Relaxed structures: Fm-3m CaS(100) on R-3m RbTmS2(0001)

5 cells of CaS(100) on 6 of RbTmS2(0001), with [011] along [11-20]; the film is strained by +2.9% and −0.9% in the plane and −0.1% along its normal. The learned potential PET-MAD placed the film on the substrate, for up to three pairs of terminations. DFT then relaxed up to 6 Å on each side of the interface, with the rest of the substrate held and the rest of the film rigid, and the same atoms of each slab alone.

The interface (35 Ca, 18 Rb, 71 S and 18 Tm atoms), relaxed in r2SCAN+rVV10:
142
Lattice="-1.9909 3.4483 0 -17.9178 -10.3448 0 0 0 57.6" pbc="T T F"
Rb -15.948 -6.909 7.258
Rb -9.976 -3.461 7.258
Rb -4.003 -0.012 7.258
S -17.92 -8.045 9.344
S -13.941 -8.047 9.326
S -11.948 -4.596 9.344
S -7.969 -4.599 9.326
S -1.996 -1.15 9.326
S -5.975 -1.148 9.344
Tm -15.948 -9.206 10.844
Tm -9.975 -5.757 10.844
Tm -13.927 -5.742 10.813
Tm -7.954 -2.294 10.813
Tm -4.003 -2.309 10.844
Tm -1.981 1.154 10.813
S -15.918 -6.889 12.337
S -11.959 -6.902 12.338
S -5.987 -3.454 12.338
S -9.946 -3.44 12.337
S -3.973 0.008 12.337
S -0.014 -0.006 12.338
Rb -17.918 -8.046 14.66
Rb -13.936 -8.046 14.66
Rb -11.945 -4.598 14.66
Rb -7.963 -4.598 14.66
Rb -5.973 -1.149 14.66
Rb -1.991 -1.149 14.66
S -15.927 -9.195 17.01
S -13.936 -5.747 17.01
S -9.954 -5.747 17.01
S -7.963 -2.299 17.01
S -3.982 -2.299 17.01
S -1.991 1.149 17.01
Tm -15.927 -6.896 18.463
Tm -11.945 -6.897 18.463
Tm -9.954 -3.448 18.463
Tm -5.973 -3.448 18.463
Tm -3.982 0 18.463
Tm 0 0 18.463
S -17.918 -8.046 19.916
S -13.936 -8.046 19.916
S -11.945 -4.598 19.916
S -7.963 -4.598 19.916
S -5.973 -1.149 19.916
S -1.991 -1.149 19.916
Rb -15.927 -9.195 22.265
Rb -13.936 -5.747 22.265
Rb -9.954 -5.747 22.265
Rb -7.963 -2.299 22.265
Rb -3.982 -2.299 22.265
Rb -1.991 1.149 22.265
S -17.911 -10.339 24.619
S -15.936 -6.9 24.636
S -11.938 -6.891 24.622
S -9.963 -3.452 24.644
S -5.958 -3.438 24.643
S -3.99 -0.004 24.644
Tm -17.937 -8.056 26.086
Tm -13.918 -8.034 26.079
Tm -11.971 -4.611 26.099
Tm -7.945 -4.586 26.083
Tm -5.989 -1.157 26.116
Tm -1.972 -1.137 26.081
S -15.935 -9.198 27.535
S -9.966 -5.752 27.542
S -13.942 -5.749 27.537
S -7.962 -2.297 27.544
S -1.979 1.157 27.535
S -3.974 -2.293 27.562
Rb -15.955 -6.911 29.583
Rb -9.955 -3.447 29.578
Rb -3.936 0.028 29.596
S -17.098 -7.589 33.204
S -9.95 -3.462 33.195
S -2.802 0.665 33.204
S -13.546 -5.538 33.261
Ca -12.764 -2.788 33.306
S -6.355 -1.386 33.262
Ca -9.126 -0.687 33.307
Ca -1.986 3.435 33.254
Ca -16.304 -4.832 33.373
Ca -5.589 1.355 33.372
Ca -17.125 -7.604 36.067
Ca -13.53 -5.529 36.088
S -16.326 -4.844 36.111
Ca -9.951 -3.462 36.063
S -12.734 -2.77 36.083
Ca -6.371 -1.395 36.089
S -9.158 -0.705 36.084
Ca -2.776 0.68 36.067
S -5.566 1.368 36.11
S -1.987 3.435 36.06
S -17.118 -7.6 38.911
S -13.534 -5.531 38.911
Ca -16.321 -4.841 38.911
S -9.951 -3.462 38.911
Ca -12.738 -2.772 38.911
S -6.367 -1.393 38.911
Ca -9.154 -0.703 38.911
S -2.784 0.676 38.911
Ca -5.571 1.366 38.911
Ca -1.987 3.435 38.911
Ca -17.118 -7.6 41.749
Ca -13.534 -5.531 41.749
S -16.321 -4.841 41.749
Ca -9.951 -3.462 41.749
S -12.738 -2.772 41.749
Ca -6.367 -1.393 41.749
S -9.154 -0.703 41.749
Ca -2.784 0.676 41.749
S -5.571 1.366 41.749
S -1.987 3.435 41.749
S -17.118 -7.6 44.587
S -13.534 -5.531 44.587
Ca -16.321 -4.841 44.587
S -9.951 -3.462 44.587
Ca -12.738 -2.772 44.587
S -6.367 -1.393 44.587
Ca -9.154 -0.703 44.587
S -2.784 0.676 44.587
Ca -5.571 1.366 44.587
Ca -1.987 3.435 44.587
Ca -17.114 -7.601 47.434
Ca -13.53 -5.532 47.434
S -16.321 -4.843 47.4
Ca -9.947 -3.463 47.434
S -12.737 -2.774 47.4
Ca -6.363 -1.394 47.434
S -9.154 -0.705 47.4
Ca -2.78 0.675 47.434
S -5.57 1.364 47.4
S -1.987 3.433 47.4
Ca -16.316 -4.845 50.18
Ca -12.733 -2.776 50.18
Ca -9.149 -0.707 50.18
Ca -5.565 1.362 50.18
Ca -1.982 3.43 50.18
S -17.113 -7.603 50.263
S -13.53 -5.534 50.263
S -9.946 -3.465 50.263
S -6.362 -1.396 50.263
S -2.779 0.673 50.263

The strained slab of Fm-3m CaS(100) alone (35 Ca and 35 S atoms), relaxed in r2SCAN+rVV10:
70
Lattice="-1.9909 3.4483 0 -17.9178 -10.3448 0 0 0 30.24" pbc="T T F"
S -17.116 -7.603 6.606
S -13.534 -5.533 6.606
S -9.95 -3.464 6.605
S -6.366 -1.395 6.606
S -2.783 0.673 6.604
Ca -16.319 -4.846 6.69
Ca -12.736 -2.776 6.69
Ca -9.153 -0.707 6.69
Ca -5.568 1.361 6.69
Ca -1.985 3.431 6.689
Ca -17.117 -7.603 9.436
Ca -13.535 -5.532 9.436
Ca -9.951 -3.463 9.436
Ca -6.367 -1.394 9.436
Ca -2.784 0.675 9.436
S -16.323 -4.842 9.468
S -12.74 -2.773 9.468
S -9.156 -0.704 9.468
S -5.573 1.365 9.468
S -1.989 3.434 9.468
S -17.12 -7.599 12.283
S -13.537 -5.53 12.283
Ca -16.324 -4.84 12.283
S -9.953 -3.461 12.283
Ca -12.74 -2.771 12.283
S -6.37 -1.392 12.283
Ca -9.157 -0.702 12.283
S -2.786 0.677 12.283
Ca -5.573 1.367 12.283
Ca -1.99 3.436 12.283
Ca -17.12 -7.599 15.121
Ca -13.537 -5.53 15.121
S -16.324 -4.84 15.121
Ca -9.953 -3.461 15.121
S -12.74 -2.771 15.121
Ca -6.37 -1.392 15.121
S -9.157 -0.702 15.121
Ca -2.786 0.677 15.121
S -5.573 1.367 15.121
S -1.99 3.436 15.121
S -17.12 -7.599 17.959
S -13.537 -5.53 17.959
Ca -16.324 -4.84 17.959
S -9.953 -3.461 17.959
Ca -12.74 -2.771 17.959
S -6.37 -1.392 17.959
Ca -9.157 -0.702 17.959
S -2.786 0.677 17.959
Ca -5.573 1.367 17.959
Ca -1.99 3.436 17.959
Ca -17.116 -7.6 20.806
Ca -13.533 -5.531 20.806
S -16.323 -4.842 20.772
Ca -9.949 -3.462 20.806
S -12.74 -2.773 20.772
Ca -6.365 -1.393 20.806
S -9.156 -0.704 20.772
Ca -2.782 0.676 20.806
S -5.572 1.365 20.772
S -1.989 3.434 20.772
S -17.116 -7.602 23.636
S -13.532 -5.533 23.636
Ca -16.319 -4.844 23.552
S -9.948 -3.464 23.636
Ca -12.735 -2.775 23.552
S -6.365 -1.395 23.636
Ca -9.151 -0.706 23.552
S -2.781 0.674 23.636
Ca -5.568 1.363 23.552
Ca -1.984 3.432 23.552
